Relaxed structures: I-42m Cu2CdSiTe4(001) on Pm-3m SrTiO3(100)

2 cells of Cu2CdSiTe4(001) on 5 of SrTiO3(100), with [110] along [012]; the film is strained by +0.8% and +0.8% in the plane and −1.1% along its normal. The learned potential PET-MAD placed the film on the substrate, for up to three pairs of terminations. DFT then relaxed up to 6 Å on each side of the interface, with the rest of the substrate held and the rest of the film rigid, and the same atoms of each slab alone.

The interface (8 Cd, 16 Cu, 75 O, 8 Si, 25 Sr, 32 Te and 25 Ti atoms), relaxed in r2SCAN+rVV10:
189
Lattice="3.902 7.804 0 -7.804 3.902 0 0 0 56" pbc="T T F"
O -3.856 1.979 7.463
O 0.046 1.979 7.463
O -5.815 3.936 7.457
O -1.913 3.936 7.457
O -3.856 5.881 7.463
O 0.046 5.881 7.463
O -5.815 7.838 7.457
O -1.913 7.838 7.457
O 1.989 7.838 7.457
O -3.856 9.783 7.463
Ti -2.012 1.905 7.551
Ti -5.914 5.807 7.551
Ti -2.012 5.807 7.551
Ti 1.89 5.807 7.551
Ti -2.012 9.709 7.551
Sr -3.937 3.886 9.291
Sr -0.035 3.886 9.291
Sr -3.937 7.788 9.291
Sr -0.035 7.788 9.291
Sr 3.867 7.788 9.291
O -1.932 1.957 9.391
O -5.834 5.859 9.391
O -1.932 5.859 9.391
O 1.97 5.859 9.391
O -1.932 9.761 9.391
O -3.88 1.952 11.341
O 0.022 1.952 11.341
O -5.825 3.902 11.342
O -1.923 3.902 11.342
O -3.88 5.854 11.341
O 0.022 5.854 11.341
O -5.825 7.804 11.342
O -1.923 7.804 11.342
O 1.979 7.804 11.342
O -3.88 9.755 11.341
Ti -1.994 1.948 11.359
Ti -5.896 5.85 11.359
Ti -1.994 5.85 11.359
Ti 1.908 5.85 11.359
Ti -1.994 9.752 11.359
Sr 0 0 13.281
O -1.951 1.951 13.281
Sr -3.902 3.902 13.281
Sr 0 3.902 13.281
O -5.853 5.853 13.281
O -1.951 5.853 13.281
O 1.951 5.853 13.281
Sr -3.902 7.804 13.281
Sr 0 7.804 13.281
O -1.951 9.755 13.281
O -3.902 1.951 15.232
Ti -1.951 1.951 15.232
O 0 1.951 15.232
O -5.853 3.902 15.232
O -1.951 3.902 15.232
O 1.951 3.902 15.232
Ti -5.853 5.853 15.232
O -3.902 5.853 15.232
Ti -1.951 5.853 15.232
O 0 5.853 15.232
Ti 1.951 5.853 15.232
O -1.951 7.804 15.232
O 1.951 7.804 15.232
O -3.902 9.755 15.232
Ti -1.951 9.755 15.232
Sr 0 0 17.183
O -1.951 1.951 17.183
Sr -3.902 3.902 17.183
Sr 0 3.902 17.183
O -5.853 5.853 17.183
O -1.951 5.853 17.183
O 1.951 5.853 17.183
Sr -3.902 7.804 17.183
Sr 0 7.804 17.183
O -1.951 9.755 17.183
O -3.902 1.951 19.134
Ti -1.951 1.951 19.134
O 0 1.951 19.134
O -5.853 3.902 19.134
O -1.951 3.902 19.134
O 1.951 3.902 19.134
Ti -5.853 5.853 19.134
O -3.902 5.853 19.134
Ti -1.951 5.853 19.134
O 0 5.853 19.134
Ti 1.951 5.853 19.134
O -1.951 7.804 19.134
O 1.951 7.804 19.134
O -3.902 9.755 19.134
Ti -1.951 9.755 19.134
Sr -3.93 3.902 21.047
Sr 0.027 3.903 21.047
Sr -3.919 7.815 21.041
Sr 0 7.804 21.045
Sr -3.887 11.695 21.041
O -1.959 1.959 21.113
O -1.941 5.843 21.113
O -5.854 5.852 21.054
O 1.92 5.879 21.058
O -1.92 9.728 21.057
O -3.902 9.754 22.936
Ti -1.95 1.949 23.048
O -5.846 3.903 22.972
O 1.943 3.899 22.972
Ti -1.955 5.856 23.047
O -0.021 1.947 23.061
O -1.95 3.901 23.093
Ti -5.855 5.854 23.083
O -3.881 5.855 23.057
O -0.003 5.861 23.065
Ti 1.954 5.86 23.07
O -1.955 7.789 23.076
O 1.955 7.817 23.078
O 0.004 9.746 23.062
Ti -1.958 9.75 23.068
Sr -3.929 3.887 24.823
Sr 0.024 3.918 24.825
Sr -3.977 7.844 24.801
Sr -0.004 7.807 24.844
Sr -3.827 11.665 24.803
O 2.048 5.778 24.929
O -5.85 5.851 24.924
O -2.044 9.826 24.928
O -2.013 1.968 25.096
O -1.894 5.834 25.094
Cu -1.63 1.399 26.882
Cu -2.284 6.387 26.884
Te 1.668 6.907 27.881
Te -1.679 8.682 27.885
Te 0.163 2.869 28.007
Te -4.066 4.907 28.011
Cd -3.91 9.744 29.384
Cd -1.952 3.885 29.592
Si -5.854 5.84 29.552
Si -0.005 7.792 29.572
Te -6.766 4.013 31.087
Te -4.942 7.666 31.088
Te -3.015 1.775 31.153
Te -0.89 5.998 31.151
Cu -0.975 0.96 32.458
Cu -4.878 2.913 32.462
Cu 0.975 4.864 32.462
Cu -2.926 6.813 32.458
Te -0.171 2.996 33.795
Te -3.745 4.789 33.799
Te 2.108 6.74 33.799
Te -2.122 8.849 33.795
Si -1.959 3.888 35.375
Cd -5.864 5.837 35.378
Cd -0.011 7.788 35.378
Si -3.91 9.741 35.375
Te -2.848 2.096 36.952
Te -6.912 3.72 36.957
Te -1.058 5.671 36.957
Te -4.798 7.949 36.952
Cu -0.976 0.962 38.294
Cu -4.877 2.911 38.289
Cu 0.976 4.862 38.289
Cu -2.927 6.815 38.294
Te 0.157 2.838 39.63
Te -4.073 4.947 39.626
Te 1.78 6.898 39.626
Te -1.794 8.691 39.63
Cd -1.962 3.886 41.209
Si -5.861 5.839 41.206
Si -0.008 7.79 41.206
Cd -3.913 9.739 41.209
Te -3.01 1.769 42.788
Te -6.749 4.047 42.783
Te -0.897 5.997 42.783
Te -4.96 7.622 42.788
Cu -0.975 0.96 44.12
Cu -4.878 2.913 44.125
Cu 0.975 4.864 44.125
Cu -2.926 6.813 44.12
Te -0.148 3 45.452
Te -3.76 4.78 45.454
Te 2.093 6.731 45.454
Te -2.099 8.853 45.452
Si -1.955 3.886 47.011
Si -3.906 9.739 47.011
Cd -5.857 5.839 47.102
Cd -0.004 7.79 47.102
Te -2.615 2.047 48.632
Cu -4.881 2.9 48.629
Te -7.141 3.773 48.629
Cu 0.972 4.851 48.629
Te -1.288 5.724 48.629
Te -4.566 7.9 48.632

The strained slab of I-42m Cu2CdSiTe4(001) alone (8 Cd, 16 Cu, 8 Si and 32 Te atoms), relaxed in r2SCAN+rVV10:
64
Lattice="3.902 7.804 0 -7.804 3.902 0 0 0 34.56" pbc="T T F"
Cu -0.988 0.97 6.896
Te 0.306 3.006 6.914
Te -4.209 4.769 6.911
Te 1.644 6.721 6.913
Cu -2.939 6.822 6.894
Te -1.646 8.859 6.912
Cd -1.957 3.877 8.471
Si -5.857 5.831 8.548
Si -0.006 7.782 8.548
Cd -3.908 9.73 8.471
Te -2.994 1.775 10.12
Te -6.769 4.031 10.117
Te -0.916 5.982 10.117
Te -4.945 7.628 10.12
Cu -0.978 0.95 11.449
Cu -2.929 6.803 11.449
Cu -4.881 2.903 11.453
Cu 0.972 4.854 11.453
Te -0.174 2.985 12.786
Te -3.749 4.779 12.79
Te 2.105 6.73 12.79
Te -2.125 8.838 12.786
Si -1.962 3.878 14.365
Cd -5.867 5.827 14.368
Cd -0.014 7.778 14.368
Si -3.913 9.73 14.365
Te -2.851 2.085 15.943
Te -6.915 3.709 15.947
Te -1.062 5.66 15.947
Te -4.802 7.938 15.943
Cu -0.979 0.952 17.284
Cu -4.88 2.901 17.28
Cu 0.973 4.852 17.28
Cu -2.93 6.805 17.284
Te 0.153 2.828 18.621
Te -4.076 4.936 18.617
Te 1.777 6.887 18.617
Te -1.797 8.681 18.621
Cd -1.965 3.876 20.2
Si -5.864 5.829 20.197
Si -0.011 7.779 20.197
Cd -3.916 9.729 20.2
Te -3.013 1.758 21.779
Te -6.753 4.036 21.774
Te -0.9 5.987 21.774
Te -4.964 7.611 21.779
Cu -0.978 0.95 23.111
Cu -4.881 2.903 23.115
Cu 0.972 4.854 23.115
Cu -2.929 6.803 23.111
Te -0.151 2.99 24.442
Te -3.763 4.77 24.445
Te 2.09 6.721 24.445
Te -2.102 8.843 24.442
Si -1.959 3.876 26.002
Si -3.909 9.729 26.002
Cd -5.86 5.829 26.093
Cd -0.007 7.78 26.093
Te -2.618 2.036 27.622
Cu -4.884 2.89 27.62
Te -7.144 3.762 27.62
Cu 0.969 4.841 27.62
Te -1.291 5.713 27.62
Te -4.569 7.889 27.622

The interface (8 Cd, 16 Cu, 75 O, 8 Si, 25 Sr, 32 Te and 25 Ti atoms), relaxed in r2SCAN+rVV10:
189
Lattice="3.902 7.804 0 -7.804 3.902 0 0 0 56" pbc="T T F"
O -1.954 1.948 7.441
O -5.856 5.85 7.441
O -1.954 5.85 7.441
O 1.948 5.85 7.441
O -1.954 9.752 7.441
Sr -7.8 3.904 7.649
Sr -3.898 3.904 7.649
Sr 0.004 3.904 7.649
Sr -3.898 7.806 7.649
Sr 0.004 7.806 7.649
Ti -1.95 1.952 9.341
Ti -5.852 5.854 9.341
Ti -1.95 5.854 9.341
Ti 1.952 5.854 9.341
Ti -1.95 9.756 9.341
O -0.001 1.949 9.387
O -5.854 3.9 9.386
O -1.952 3.9 9.386
O 1.95 3.9 9.386
O -3.903 5.851 9.387
O -0.001 5.851 9.387
O -1.952 7.802 9.386
O 1.95 7.802 9.386
O -3.903 9.753 9.387
O -0.001 9.753 9.387
O -1.952 1.949 11.352
Sr -7.802 3.903 11.395
Sr -3.9 3.903 11.395
Sr 0.002 3.903 11.395
O -5.854 5.851 11.352
O -1.952 5.851 11.352
O 1.95 5.851 11.352
Sr -3.9 7.805 11.395
Sr 0.002 7.805 11.395
O -1.952 9.753 11.352
O -3.902 1.951 13.287
Ti -1.951 1.951 13.287
O 0 1.951 13.287
O -5.853 3.902 13.287
O -1.951 3.902 13.287
O 1.951 3.902 13.287
Ti -5.853 5.853 13.287
O -3.902 5.853 13.287
Ti -1.951 5.853 13.287
O 0 5.853 13.287
Ti 1.951 5.853 13.287
O -1.951 7.804 13.287
O 1.951 7.804 13.287
O -3.902 9.755 13.287
Ti -1.951 9.755 13.287
Sr 0 0 15.238
O -1.951 1.951 15.238
Sr -3.902 3.902 15.238
Sr 0 3.902 15.238
O -5.853 5.853 15.238
O -1.951 5.853 15.238
O 1.951 5.853 15.238
Sr -3.902 7.804 15.238
Sr 0 7.804 15.238
O -1.951 9.755 15.238
O -3.902 1.951 17.189
Ti -1.951 1.951 17.189
O 0 1.951 17.189
O -5.853 3.902 17.189
O -1.951 3.902 17.189
O 1.951 3.902 17.189
Ti -5.853 5.853 17.189
O -3.902 5.853 17.189
Ti -1.951 5.853 17.189
O 0 5.853 17.189
Ti 1.951 5.853 17.189
O -1.951 7.804 17.189
O 1.951 7.804 17.189
O -3.902 9.755 17.189
Ti -1.951 9.755 17.189
Sr 0 0 19.14
O -1.951 1.951 19.14
Sr -3.902 3.902 19.14
Sr 0 3.902 19.14
O -5.853 5.853 19.14
O -1.951 5.853 19.14
O 1.951 5.853 19.14
Sr -3.902 7.804 19.14
Sr 0 7.804 19.14
O -1.951 9.755 19.14
O -3.889 5.858 21.043
Ti -1.978 1.938 21.092
O -3.893 1.96 21.088
O 0.019 1.956 21.096
O -5.84 3.902 21.078
O -1.934 3.909 21.093
Ti -5.875 5.838 21.059
Ti -1.978 5.847 21.052
Ti 1.926 5.845 21.087
O 0.006 5.857 21.098
O -5.843 7.808 21.088
O -1.935 7.811 21.072
O 1.964 7.807 21.067
Ti -1.977 9.745 21.071
O -3.889 9.754 21.087
O -1.942 1.926 23.042
O -5.769 5.849 23.021
O -2.006 5.886 23.023
O 1.97 5.886 23.044
O -1.938 9.753 23.05
Sr -3.927 3.889 23.115
Sr -0.016 3.877 23.089
Sr -3.918 7.793 23.11
Sr 0.017 7.815 23.132
Sr 3.842 7.787 23.14
Ti -1.926 5.849 24.843
Ti -2.033 2.007 24.948
O 0.054 1.967 24.892
O -5.848 3.913 24.905
O -1.929 3.934 24.88
Ti -5.93 5.795 24.853
Ti 1.916 5.753 24.934
O 0.004 5.859 24.89
O -5.825 7.809 24.897
O -1.899 7.824 24.923
Ti -2.021 9.721 24.9
O -3.882 9.76 24.946
O -3.862 1.977 24.955
O -3.862 5.873 25.05
O 1.974 7.822 25
Cu 1.974 7.799 26.936
Cu -3.91 5.87 27.027
Te -1.184 2.191 27.934
Te -4.802 3.707 27.906
Te -3.018 8.024 27.924
Te 1.178 5.644 27.959
Si -3.006 2.96 29.549
Cd -6.853 4.878 29.463
Cd -0.963 6.851 29.475
Si -4.807 8.771 29.566
Te -2.034 4.748 31.09
Te -5.789 6.978 31.092
Te 0.066 8.938 31.118
Te -3.981 10.605 31.123
Cu -0.008 3.916 32.449
Cu -3.912 5.867 32.444
Cu 1.941 7.818 32.444
Cu -1.959 9.769 32.449
Te -0.814 1.878 33.781
Te -5.039 3.997 33.786
Te 0.814 5.948 33.786
Te -2.765 7.731 33.781
Cd -2.929 2.931 35.364
Si -6.832 4.885 35.361
Si -0.979 6.836 35.361
Cd -4.88 8.784 35.364
Te -1.88 5.05 36.938
Te -5.946 6.675 36.943
Te -0.093 8.626 36.943
Te -3.831 10.903 36.938
Cu -0.01 3.916 38.275
Cu -3.91 5.867 38.28
Cu 1.943 7.818 38.28
Cu -1.961 9.769 38.275
Te -1.137 2.046 39.617
Te -4.716 3.829 39.612
Te 1.137 5.78 39.612
Te -3.088 7.899 39.617
Si -2.93 2.934 41.192
Cd -6.831 4.882 41.195
Cd -0.978 6.833 41.195
Si -4.881 8.787 41.192
Te -2.044 4.724 42.774
Te -5.782 7.001 42.769
Te 0.071 8.952 42.769
Te -3.995 10.577 42.774
Cu -0.008 3.916 44.111
Cu -3.912 5.867 44.106
Cu 1.941 7.818 44.106
Cu -1.959 9.769 44.111
Te -0.825 1.899 45.438
Te -5.038 3.98 45.44
Te 0.815 5.931 45.44
Te -2.776 7.752 45.438
Si -6.836 4.887 46.998
Si -0.983 6.838 46.998
Cd -2.932 2.938 47.088
Cd -4.883 8.79 47.088
Cu -0.016 3.906 48.615
Te -2.058 5.206 48.618
Te -5.766 6.523 48.616
Te 0.087 8.474 48.616
Cu -1.967 9.759 48.615
Te -4.009 11.059 48.618
